Relaxed structures from a DFT study of the aqueous equilibrium [Cu(H2O)6]²⁺ + C4H4O5²⁻ ⇌ [Cu(C4H4O5)(H2O)5] + H2O; ligand, in any protonation state: L-malate

They can include metastable forms and fragments. Learned potentials proposed many of the starting structures.

A dissolved species (4 C, 1 Cu, 14 H and 10 O atoms, doublet), relaxed in B3LYP-D4 in a continuum of water:
29
pbc="F F F"
Cu 0.582 -1.298 0.272
O -2.437 1.712 -1.882
C -1.545 2.418 -1.029
C -1.841 2.134 0.448
C -1.271 0.829 0.979
O -0.91 -0.034 0.106
O -1.164 0.663 2.217
C -0.084 2.089 -1.399
O 0.094 1.373 -2.428
O 0.824 2.543 -0.657
H -1.675 3.503 -1.192
H -2.933 2.124 0.599
H -1.45 2.945 1.078
O 2.158 0.465 0.57
O 0.275 -1.504 2.263
O 2.2 -2.548 0.317
O 0.83 -1.108 -1.741
O -0.785 -3.181 -0.112
H 3.01 -2.053 0.525
H -0.483 -3.72 -0.859
H 1.745 -1.272 -2.018
H 1.751 1.254 0.138
H 1.092 -1.4 2.776
H -1.862 1.262 -2.531
H 0.612 -0.182 -2.044
H 2.224 0.7 1.507
H 2.133 -3.234 1.003
H -0.29 -0.69 2.454
H -0.801 -3.793 0.64

A dissolved species (4 C, 1 Cu, 12 H and 9 O atoms, doublet), relaxed in B3LYP-D4 in a continuum of water:
26
pbc="F F F"
Cu 1.612 0.608 0.16
O -2.306 0.112 0.002
C -2.165 -1.311 0.033
C -1.413 -1.798 -1.205
C -0.029 -1.19 -1.335
O 0.603 -1.012 -0.229
O 0.427 -0.875 -2.455
C -1.524 -1.746 1.371
O -1.308 -2.962 1.551
O -1.318 -0.818 2.218
H -3.168 -1.773 0.017
H -1.308 -2.893 -1.15
H -1.988 -1.572 -2.114
O 2.468 0.552 -1.651
O -0.16 1.914 -0.498
O 1.043 0.381 2.067
O 2.873 2.074 0.724
H -2.22 0.381 0.939
H 1.788 0.026 -2.175
H 2.534 1.425 -2.073
H -0.321 2.665 0.094
H -0.953 1.339 -0.401
H 0.141 -0.055 2.133
H 0.985 1.208 2.573
H 3.178 2.644 -0.003
H 2.529 2.676 1.406

A dissolved species (4 C, 1 Cu, 10 H and 8 O atoms, doublet), relaxed in B3LYP-D4 in a continuum of water:
23
pbc="F F F"
Cu 0.132 0.401 -0.855
O -1.165 0.814 1.063
C -0.299 0.226 2.037
C -0.398 -1.302 2.056
C -0.049 -2.088 0.79
O 0.159 -1.491 -0.329
O 0.002 -3.328 0.887
C 1.138 0.692 1.745
O 1.444 0.931 0.522
O 1.936 0.787 2.689
H -0.561 0.596 3.04
H 0.228 -1.693 2.872
H -1.436 -1.576 2.314
O 1.813 0.007 -2.448
O 0.04 2.326 -1.552
O -1.387 -0.032 -2.168
H -2.049 0.42 1.136
H 1.578 0.305 -3.341
H 1.966 -0.947 -2.543
H -0.867 2.672 -1.6
H 0.514 2.932 -0.958
H -1.47 -0.992 -2.297
H -1.272 0.34 -3.058

A dissolved species (4 C, 1 Cu, 8 H and 7 O atoms, doublet), relaxed in B3LYP-D4 in a continuum of water:
20
pbc="F F F"
Cu 0.454 -0.774 0.939
O -1.222 -0.192 -0.533
C -0.404 0.458 -1.513
C -0.127 1.886 -1.045
C 0.631 2.103 0.265
O 0.965 3.265 0.549
O 0.894 1.117 1.053
C 0.909 -0.316 -1.759
O 1.366 -1.013 -0.779
O 1.469 -0.218 -2.858
H -0.94 0.506 -2.471
H 0.424 2.42 -1.833
H -1.092 2.408 -0.937
O -0.265 -0.633 2.826
O 0.304 -2.777 1.107
H -1.615 -0.99 -0.922
H -0.535 0.277 3.038
H -1.032 -1.195 3.032
H 0.284 -3.224 0.244
H -0.466 -3.111 1.599

A dissolved species (4 C, 1 Cu, 14 H and 10 O atoms, doublet), relaxed in B3LYP-D4 in a continuum of water:
29
pbc="F F F"
Cu 0.58 -1.295 0.271
O -2.427 1.726 -1.885
C -1.534 2.428 -1.03
C -1.834 2.143 0.446
C -1.271 0.835 0.977
O -0.907 -0.027 0.103
O -1.171 0.665 2.215
C -0.073 2.094 -1.398
O 0.103 1.381 -2.429
O 0.835 2.542 -0.653
H -1.659 3.514 -1.191
H -2.926 2.138 0.595
H -1.44 2.952 1.078
O 2.158 0.459 0.576
O 0.269 -1.501 2.262
O 2.193 -2.55 0.313
O 0.831 -1.103 -1.743
O -0.783 -3.178 -0.123
H 2.984 -2.092 0.644
H -0.455 -3.729 -0.851
H 1.748 -1.269 -2.015
H 1.755 1.25 0.142
H 1.087 -1.395 2.775
H -1.853 1.276 -2.535
H 0.616 -0.176 -2.047
H 2.22 0.694 1.514
H 2.07 -3.314 0.901
H -0.297 -0.688 2.452
H -0.82 -3.778 0.638

A dissolved species with 12 outer waters (4 C, 1 Cu, 34 H and 20 O atoms, doublet), relaxed in B3LYP-D4 in a continuum of water:
59
pbc="F F F"
Cu 0.197 0.498 0.061
O -1.271 1.389 1.714
C -0.61 0.92 2.883
C -0.947 -0.543 3.186
C -0.631 -1.576 2.111
O -0.201 -1.231 0.964
O -0.827 -2.783 2.402
C 0.911 1.099 2.716
O 1.402 1.042 1.54
O 1.603 1.259 3.741
H -0.909 1.525 3.752
H -0.435 -0.851 4.11
H -2.026 -0.623 3.398
O 1.821 -0.656 -1.207
O 0.573 2.262 -0.896
O -1.274 0.059 -1.25
H -2.171 0.97 1.605
H 1.402 -0.967 -2.042
H 2.047 -1.491 -0.726
H -0.003 2.943 -0.45
H 1.513 2.563 -0.72
H -1.368 -0.922 -1.297
H -1.154 0.345 -2.19
O -0.978 3.852 0.614
H -1.2 3.043 1.137
H -1.818 4.154 0.237
O -3.663 0.296 1.282
H -3.599 -0.577 0.818
H -4.145 0.869 0.668
O -3.554 -2.176 0.089
H -4.397 -2.405 -0.329
H -2.879 -2.327 -0.604
O -0.066 -4.18 0.243
H -0.384 -3.741 1.083
H -0.209 -5.131 0.356
O 4.138 0.717 -1.497
H 4.392 0.73 -2.432
H 3.302 0.18 -1.459
O 0.568 1.208 6.289
H 0.916 1.25 5.365
H 0.895 2.015 6.712
O -0.925 0.62 -3.896
H -1.702 0.747 -4.461
H -0.392 1.457 -3.943
O 0.578 2.821 -3.61
H 1.494 2.717 -3.91
H 0.608 2.654 -2.638
O 2.419 -3.001 0.061
H 3.024 -3.549 -0.461
H 1.575 -3.515 0.102
O -1.392 -2.703 -1.686
H -0.744 -2.49 -2.395
H -0.897 -3.26 -1.04
O 3.094 3.034 -0.559
H 3.561 2.243 -0.936
H 3.294 3.762 -1.167
O 0.492 -1.646 -3.445
H 0.95 -2.038 -4.203
H 0.003 -0.86 -3.79

A dissolved species with 12 outer waters (4 C, 1 Cu, 38 H and 22 O atoms, doublet), relaxed in B3LYP-D4 in a continuum of water:
65
pbc="F F F"
Cu 0.257 -1.182 -0.099
O -2.718 1.638 -2.491
C -1.949 2.446 -1.605
C -2.324 2.173 -0.147
C -1.748 0.896 0.435
O -1.204 0.093 -0.385
O -1.82 0.692 1.677
C -0.449 2.251 -1.889
O -0.147 1.529 -2.886
O 0.382 2.817 -1.136
H -2.167 3.509 -1.813
H -3.422 2.129 -0.06
H -2.002 3.007 0.492
O 1.776 0.855 0.253
O 0.06 -1.234 1.889
O 1.725 -2.55 -0.016
O 0.569 -1.029 -2.097
O -1.265 -3.055 -0.267
H 2.591 -2.138 0.212
H -1.274 -3.247 -1.233
H 1.546 -1.083 -2.332
H 1.417 1.559 -0.329
H 0.924 -1.062 2.355
H -2.069 1.224 -3.096
H 0.271 -0.141 -2.41
H 1.776 1.247 1.156
H 1.487 -3.231 0.658
H -0.566 -0.499 2.091
H -0.733 -3.754 0.163
O -0.697 2.707 3.124
H -1.134 2.9 3.967
H -1.235 2.006 2.682
O -4.597 3.11 -3.885
H -5.322 2.503 -4.096
H -3.941 2.554 -3.402
O 3.817 -0.852 0.034
H 3.189 -0.089 0.129
H 4.637 -0.605 0.486
O 1.871 1.87 2.84
H 2.465 2.625 2.968
H 0.96 2.199 3.048
O -2.976 -2.129 1.691
H -2.707 -1.201 1.812
H -2.466 -2.423 0.902
O 0.137 4.504 1.052
H 0.156 3.899 0.277
H -0.182 3.947 1.79
O 0.468 -4.422 1.494
H -0.162 -4.215 2.232
H 0.691 -5.36 1.583
O -1.061 -3.077 -3.014
H -0.419 -2.35 -2.844
H -0.537 -3.788 -3.413
O 3.147 -0.961 -2.705
H 3.077 -0.018 -2.993
H 3.559 -0.931 -1.815
O -1.447 -3.775 3.345
H -2.013 -3.145 2.834
H -1.092 -3.251 4.079
O 2.539 1.595 -3.525
H 1.58 1.611 -3.278
H 2.94 2.3 -2.994
O 2.427 -0.801 3.067
H 3.055 -0.977 2.347
H 2.349 0.181 3.092
